Relaxed structures from a DFT study of these cases:
- MoCl5 adsorbed on a full inhibitor layer of butanethiol (bound by BuSH + OH* → C4H9S* + H2O; 2.7 per nm²) on amorphous TiO2 with 4.1 OH per nm²
- the reaction [C4H9S]* + MoCl5 → Cl* + [C4H9S]MoCl4 at a full inhibitor layer of butanethiol (bound by BuSH + OH* → C4H9S* + H2O; 2.7 per nm²) on amorphous TiO2 with 4.1 OH per nm²
- the reaction MoCl5 → MoCl4* + Cl* at a full inhibitor layer of butanethiol (bound by BuSH + OH* → C4H9S* + H2O; 2.7 per nm²) on amorphous TiO2 with 4.1 OH per nm²
- the reaction O-H* + MoCl5 → O-MoCl4* + HCl at a full inhibitor layer of butanethiol (bound by BuSH + OH* → C4H9S* + H2O; 2.7 per nm²) on amorphous TiO2 with 4.1 OH per nm²
- MoCl5 adsorbed on a full inhibitor layer of butanethiol (bound by BuSH + OH* → C4H9S* + H2O; 2.7 per nm²), less one molecule per cell, on amorphous TiO2 with 4.1 OH per nm²
- the reaction [C4H9S]* + MoCl5 → Cl* + [C4H9S]MoCl4 at a full inhibitor layer of butanethiol (bound by BuSH + OH* → C4H9S* + H2O; 2.7 per nm²), less one molecule per cell, on amorphous TiO2 with 4.1 OH per nm²
- the reaction MoCl5 → MoCl4* + Cl* at a full inhibitor layer of butanethiol (bound by BuSH + OH* → C4H9S* + H2O; 2.7 per nm²), less one molecule per cell, on amorphous TiO2 with 4.1 OH per nm²
- the reaction O-H* + MoCl5 → O-MoCl4* + HCl at a full inhibitor layer of butanethiol (bound by BuSH + OH* → C4H9S* + H2O; 2.7 per nm²), less one molecule per cell, on amorphous TiO2 with 4.1 OH per nm²

They can include metastable forms and reference structures, such as a clean host or a free molecule. Learned potentials proposed many of the starting structures, and made any amorphous part.

A slab (C12H30O72S3Ti36), relaxed in r2SCAN+rVV10 with the first 47 atoms held:
153
Lattice="13 0 0 -6.5 11.2583 0 0 0 27.5" pbc="T T F"
O 7.145 3.862 6
O -3.152 5.491 6.403
O 4.19 3.112 6.476
O 3.922 0.177 6.751
Ti 8.773 4.061 6.781
O -2.293 8.465 6.923
O 9.6 2.466 7.042
Ti 5.65 3.967 7.069
Ti -2.344 6.75 7.476
Ti 3.905 1.723 7.724
O 5.365 5.664 7.66
Ti -2.189 10.043 7.885
O -0.652 6.258 7.987
Ti 9.406 1.253 8.396
O 8.118 4.448 8.43
O 4.618 8.38 8.356
O 4.009 11.092 8.418
O 5.609 2.754 8.466
O 7.615 0.843 8.588
O 2.293 1.978 8.579
O -0.467 9.516 8.633
O -3.709 9.711 8.83
Ti 5.281 6.845 9.042
O 4.681 0.531 9.054
O -3.212 6.684 9.059
O 7.301 7.459 9.077
O 1.489 4.777 9.332
O 6.505 10.214 9.357
Ti 4.756 9.804 9.48
Ti 6.247 1.338 9.596
Ti 8.244 5.801 9.605
Ti 0.101 5.889 9.558
Ti -5.105 9.102 9.731
O 9.809 2.031 9.945
O 3.756 6.204 9.909
Ti 1.299 1.832 10.098
Ti 0.307 9.35 10.187
O 2.165 9.78 10.227
O -0.526 1.768 10.281
O 6.402 5.481 10.282
O 0.693 7.411 10.531
Ti 2.87 4.807 10.566
O -1.097 5.112 10.661
O 4.293 3.589 10.766
O 5.373 8.192 10.752
O -0.17 11.157 10.923
O 1.778 0.325 10.963
O 6.783 2.582 11.08
Ti 10.989 1.415 11.194
O 8.911 5.041 11.155
O 4.38 10.724 11.25
O 1.803 3.083 11.341
O -1.361 8.969 11.312
O -4.416 8.731 11.433
Ti 5.798 4.269 11.453
Ti -2.444 4.931 11.837
Ti 2.675 10.13 11.947
O 1.958 5.52 12.1
O 8.78 0.71 12.188
O 10.701 3.038 12.164
O 4.669 5.618 12.337
Ti 1.533 7.307 12.286
O 3.14 8.158 12.349
Ti -2.86 8.559 12.304
Ti 5.085 7.531 12.38
O 0.948 9.348 12.439
O -2.422 6.755 12.518
Ti 2.175 0.088 12.726
Ti 7.453 1.837 12.676
Ti -0.741 10.403 12.655
O -2.7 10.554 12.738
O 6.808 6.974 12.984
O 11.925 1.164 13.071
Ti 1.884 3.395 13.219
O 6.276 3.93 13.344
O 6.223 0.768 13.444
O 5.521 9.013 13.467
O 2.233 1.647 13.566
O -5.541 10.356 13.66
O -2.154 4.746 13.783
Ti -1.451 2.973 13.893
O 0.548 6.914 13.868
O 0.277 3.625 13.971
H 0.285 5.985 13.976
O -3.731 8.181 14.049
Ti 7.348 8.341 14.005
Ti 5.509 10.84 13.984
O 8.322 2.645 14.119
O -1.063 9.277 14.105
O 3.579 10.533 14.087
O 3.236 4.061 14.239
Ti 4.747 5.021 14.171
Ti -2.875 6.428 14.414
O 4.314 6.775 14.569
H 7.071 0.331 14.944
O 8.589 5.593 14.998
Ti 7.446 4.225 15.055
Ti -0.279 8.252 15.343
O 10.687 2.417 15.357
O 7.865 0.323 15.51
O -1.575 6.86 15.514
O 1.474 8.849 15.496
O 5.885 4.937 15.651
O 6.793 8.002 15.672
Ti 2.773 10.063 15.668
Ti 8.97 1.884 15.795
H -4.638 10.583 15.909
S 12.705 0.379 16.059
H 3.241 1.41 16.068
Ti 5.056 7.518 16.085
H 1.79 2.359 16.307
O 4.121 9.017 16.366
O 8.056 3.211 16.522
C -5.267 10.897 16.745
C 2.576 1.815 16.84
H -3.075 8.675 16.766
O 9.73 0.36 16.889
H 10.688 0.384 17.08
H 3.782 3.592 17.168
H -5.554 10.008 17.308
S -0.793 9.133 17.42
H 8.36 6.951 17.548
C 1.956 0.661 17.615
C 3.348 2.77 17.738
C -2.542 8.673 17.72
H -2.183 6.562 17.884
S 4.788 6.429 18.09
H 2.748 0.126 18.15
H 4.165 2.255 18.251
H -2.955 9.481 18.327
H 1.274 1.045 18.381
C -2.716 7.342 18.433
H 2.701 3.209 18.501
C 8.809 6.968 18.548
H 5.424 9.288 18.482
H 9.101 4.827 18.663
H 3.188 8.12 18.718
H 8.274 7.75 19.102
C 8.6 5.62 19.224
C 4.105 7.746 19.176
H 7.54 5.366 19.276
H 12.146 0.352 19.403
H -2.259 7.399 19.426
C 5.081 8.881 19.439
H 3.534 10.337 19.764
H 5.967 8.492 19.951
H 3.833 7.243 20.106
H 9.003 5.62 20.24
C 4.459 10.012 20.252
C 5.408 11.195 20.387
H 6.349 10.896 20.854
H 11.474 0.736 20.989
H 4.173 9.643 21.242

A slab (C12Cl5H30MoO72S3Ti36, net moment 1 μB), relaxed in r2SCAN+rVV10 with the first 47 atoms held:
159
Lattice="13 0 0 -6.5 11.2583 0 0 0 30" pbc="T T F"
O 7.145 3.862 6
O -3.152 5.491 6.403
O 4.19 3.112 6.476
O 3.922 0.177 6.751
Ti 8.773 4.061 6.781
O -2.293 8.465 6.923
O 9.6 2.466 7.042
Ti 5.65 3.967 7.07
Ti -2.344 6.75 7.475
Ti 3.905 1.723 7.724
O 5.365 5.664 7.66
Ti -2.189 10.043 7.885
O -0.652 6.258 7.987
Ti 9.406 1.253 8.396
O 8.118 4.448 8.43
O 4.618 8.38 8.356
O 4.009 11.092 8.418
O 5.609 2.754 8.466
O 7.615 0.843 8.588
O 2.293 1.978 8.579
O -0.467 9.516 8.633
O -3.709 9.711 8.83
Ti 5.281 6.845 9.042
O 4.681 0.531 9.054
O -3.212 6.684 9.059
O 7.301 7.459 9.077
O 1.489 4.777 9.332
O 6.505 10.214 9.357
Ti 4.756 9.804 9.48
Ti 6.247 1.338 9.596
Ti 8.244 5.801 9.605
Ti 0.101 5.889 9.558
Ti -5.105 9.102 9.731
O 9.809 2.031 9.945
O 3.756 6.204 9.909
Ti 1.299 1.832 10.098
Ti 0.307 9.35 10.187
O 2.165 9.78 10.227
O -0.526 1.768 10.281
O 6.402 5.481 10.282
O 0.693 7.411 10.531
Ti 2.87 4.807 10.566
O -1.097 5.112 10.661
O 4.293 3.589 10.766
O 5.373 8.192 10.752
O -0.17 11.157 10.923
O 1.778 0.325 10.963
O 6.778 2.56 11.084
O 8.893 5.026 11.149
Ti 10.992 1.426 11.207
O -1.395 8.995 11.229
O 1.805 3.081 11.343
O 4.38 10.723 11.281
O -4.389 8.789 11.429
Ti 5.805 4.26 11.45
Ti -2.457 4.938 11.826
Ti 2.663 10.123 11.946
O 1.947 5.529 12.097
O 8.762 0.698 12.2
O 10.684 3.05 12.156
Ti 1.509 7.297 12.3
Ti -2.824 8.574 12.312
O 4.665 5.588 12.356
Ti 5.073 7.503 12.365
O 3.111 8.145 12.357
O 0.923 9.354 12.421
O -2.469 6.763 12.485
Ti -0.749 10.432 12.599
Ti 2.146 0.052 12.715
Ti 7.445 1.838 12.7
O -2.68 10.602 12.759
O 6.793 6.973 12.959
O 11.905 1.191 13.101
Ti 1.863 3.361 13.22
O 6.302 3.885 13.324
O 6.236 0.729 13.472
O 5.435 8.953 13.494
O 2.136 1.608 13.581
O -5.618 10.326 13.572
O -2.169 4.779 13.765
O -1.169 9.01 13.846
Ti -1.452 2.996 13.888
O 0.523 6.885 13.906
O 0.268 3.668 13.981
H 0.277 5.951 14.019
O -3.79 8.177 14.036
Ti 7.295 8.334 14.013
Ti 5.419 10.8 13.955
O 8.356 2.626 14.123
O 3.235 3.99 14.22
Ti 4.741 4.964 14.187
O 3.548 10.544 14.204
Ti -2.945 6.444 14.39
O 4.292 6.682 14.649
O 8.545 5.601 14.975
H 7.045 0.363 15.092
Ti 7.455 4.186 15.053
Ti -0.386 8.241 15.24
O 10.743 2.518 15.394
O 1.316 8.936 15.388
O -1.672 6.896 15.545
H -4.536 11.166 15.501
O 7.861 0.377 15.618
O 5.867 4.788 15.657
O 6.752 7.936 15.665
Ti 9.035 1.908 15.809
Ti 2.676 10.052 15.804
H 3.679 1.736 15.994
Ti 5.025 7.494 16.137
S 6.141 11.165 16.119
H 1.284 2.29 16.158
C 1.424 0.157 16.412
O 3.99 8.931 16.416
O 8.112 3.232 16.534
Cl -1.347 10.029 16.571
O 9.837 0.449 16.847
C 1.721 1.576 16.863
H 10.795 0.476 17.033
C 3.22 1.811 16.987
H 3.093 3.977 17.045
H -0.712 4.638 17.164
H -4.795 10.686 17.176
H 3.657 1.01 17.59
C 3.533 3.156 17.618
H 4.607 3.339 17.675
H 1.241 1.757 17.83
H -1.084 2.107 17.866
H -2.216 6.504 17.935
S -0.011 7.433 17.94
S 5.02 6.349 18.114
H 10.171 3.941 18.169
C -0.865 4.821 18.233
Cl 1.806 9.821 18.396
C -1.299 6.256 18.473
H 3.13 3.212 18.633
H 0.093 4.635 18.731
C 11.568 2.434 18.848
C -1.928 3.87 18.786
H 4.462 8.561 18.943
Mo -0.497 9.517 18.96
Cl 5.838 0.522 19.101
H 10.783 1.753 19.181
H 2.444 7.174 19.371
C 4.548 7.576 19.402
Cl -2.681 8.99 19.419
H -0.592 2.343 19.542
H -1.458 6.433 19.537
H -2.219 4.199 19.789
H 3.565 5.073 20.148
C 3.256 7.197 20.106
H 5.385 7.597 20.105
H 1.163 5.527 20.779
C 3.301 5.87 20.849
H 3.012 8.004 20.807
Cl 0.096 8.992 21.084
C 1.97 5.552 21.518
H 4.099 5.898 21.6
H 1.992 4.584 22.023
H 1.708 6.311 22.258

A slab (C8ClH21O72S2Ti36), relaxed in r2SCAN+rVV10 with the first 47 atoms held:
140
Lattice="13 0 0 -6.5 11.2583 0 0 0 30" pbc="T T F"
O 7.145 3.862 6
O -3.152 5.491 6.403
O 4.19 3.112 6.476
O 3.922 0.177 6.751
Ti 8.773 4.061 6.781
O -2.293 8.465 6.923
O 9.6 2.466 7.042
Ti 5.65 3.967 7.07
Ti -2.344 6.75 7.475
Ti 3.905 1.723 7.724
O 5.365 5.664 7.66
Ti -2.189 10.043 7.885
O -0.652 6.258 7.987
Ti 9.406 1.253 8.396
O 8.118 4.448 8.43
O 4.618 8.38 8.356
O 4.009 11.092 8.418
O 5.609 2.754 8.466
O 7.615 0.843 8.588
O 2.293 1.978 8.579
O -0.467 9.516 8.633
O -3.709 9.711 8.83
Ti 5.281 6.845 9.042
O 4.681 0.531 9.054
O -3.212 6.684 9.059
O 7.301 7.459 9.077
O 1.489 4.777 9.332
O 6.505 10.214 9.357
Ti 4.756 9.804 9.48
Ti 6.247 1.338 9.596
Ti 8.244 5.801 9.605
Ti 0.101 5.889 9.558
Ti -5.105 9.102 9.731
O 9.809 2.031 9.945
O 3.756 6.204 9.909
Ti 1.299 1.832 10.098
Ti 0.307 9.35 10.187
O 2.165 9.78 10.227
O -0.526 1.768 10.281
O 6.402 5.481 10.282
O 0.693 7.411 10.531
Ti 2.87 4.807 10.566
O -1.097 5.112 10.661
O 4.293 3.589 10.766
O 5.373 8.192 10.752
O -0.17 11.157 10.923
O 1.778 0.325 10.963
O 6.786 2.578 11.066
Ti 10.99 1.422 11.198
O 8.916 5.053 11.159
O 1.808 3.081 11.341
O -1.366 8.973 11.321
O 4.379 10.728 11.254
Ti 5.803 4.263 11.449
O -4.419 8.721 11.426
Ti -2.438 4.937 11.845
Ti 2.673 10.136 11.946
O 1.958 5.526 12.102
O 8.764 0.705 12.189
O 10.687 3.044 12.172
O 4.674 5.613 12.336
Ti 1.526 7.307 12.293
Ti -2.877 8.553 12.307
Ti 5.08 7.528 12.382
O 3.133 8.158 12.35
O 0.936 9.354 12.427
O -2.414 6.761 12.527
Ti -0.74 10.408 12.637
Ti 2.179 0.083 12.725
Ti 7.439 1.846 12.677
O -2.697 10.536 12.761
O 6.804 6.961 13.001
O 11.935 1.177 13.058
Ti 1.901 3.388 13.218
O 6.292 3.905 13.321
O 6.204 0.773 13.434
O 5.515 8.993 13.483
O 2.249 1.636 13.576
O -5.552 10.342 13.624
O -2.108 4.764 13.787
Ti -1.443 2.971 13.894
H 0.192 6.003 13.949
O 0.499 6.92 13.86
O 0.294 3.604 13.955
O -3.743 8.179 14.049
Ti 7.326 8.315 14.04
Ti 5.519 10.839 13.961
O 8.334 2.627 14.113
O -1.034 9.289 14.141
O 3.603 10.545 14.09
O 3.244 4.059 14.247
Ti 4.755 5.022 14.17
Ti -2.857 6.439 14.429
O 4.304 6.771 14.561
H 7.068 0.322 14.94
Ti 7.475 4.212 15.038
O 8.616 5.586 14.984
Ti -0.267 8.264 15.344
O 1.516 8.821 15.316
O 10.692 2.425 15.357
O 7.859 0.307 15.508
O -1.565 6.888 15.54
O 5.923 4.922 15.616
Ti 2.76 10.047 15.645
O 6.753 7.955 15.7
H -4.639 10.556 15.712
Ti 8.983 1.871 15.793
H 4.013 0.264 16.041
S 12.701 0.292 16.057
H 2.063 1.832 16.119
Ti 5.004 7.503 16.109
H 0.244 4.695 16.242
O 4.053 8.984 16.417
H 4.416 2.715 16.458
O 8.073 3.202 16.514
C -5.097 11.089 16.544
H 1.836 6.63 16.797
O 9.722 0.352 16.882
C 2.215 1.073 16.89
C 3.701 0.737 16.98
H 10.665 0.364 17.126
C 4.559 1.966 17.241
H 5.619 1.708 17.276
H 0.113 3.323 17.337
C 0.252 4.406 17.296
Cl -0.675 9.2 17.354
H -5.176 10.397 17.384
H 2.402 4.326 17.497
H 1.863 1.503 17.834
H -0.612 4.878 17.77
H -2.634 11.247 17.76
C 1.755 6.346 17.857
C 1.553 4.84 17.958
S 4.557 6.223 17.961
H 4.303 2.442 18.191
H 0.871 6.858 18.256
C 2.967 6.887 18.602
H 3.002 7.975 18.56
H 1.55 4.549 19.015
H 2.932 6.588 19.652
